Relaxed crystal structures

Y2GeO5 (C2/c), relaxed in HSE06:
{"group": "C2/c", "cell": {"a": 14.807, "b": 6.86, "c": 10.533, "beta": 121.7}, "sites": [["Y", "8f", 0.037, 0.242, 0.4703], ["Y", "8f", 0.139, 0.121, 0.8399], ["Ge", "8f", 0.1846, 0.4059, 0.3068], ["O", "8f", 0.0149, 0.0941, 0.8945], ["O", "8f", 0.0851, 0.4855, 0.1304], ["O", "8f", 0.12, 0.2065, 0.3317], ["O", "8f", 0.1965, 0.1553, 0.6783], ["O", "8f", 0.205, 0.4197, 0.939]]}

NaGeBO4 (I-4), relaxed in HSE06:
{"group": "I-4", "cell": {"a": 4.81, "c": 6.931}, "sites": [["Na", "2a", 0, 0, 0], ["Ge", "2b", 0, 0, 0.5], ["B", "2c", 0, 0.5, 0.25], ["O", "8g", 0.1303, 0.2777, 0.3649]]}
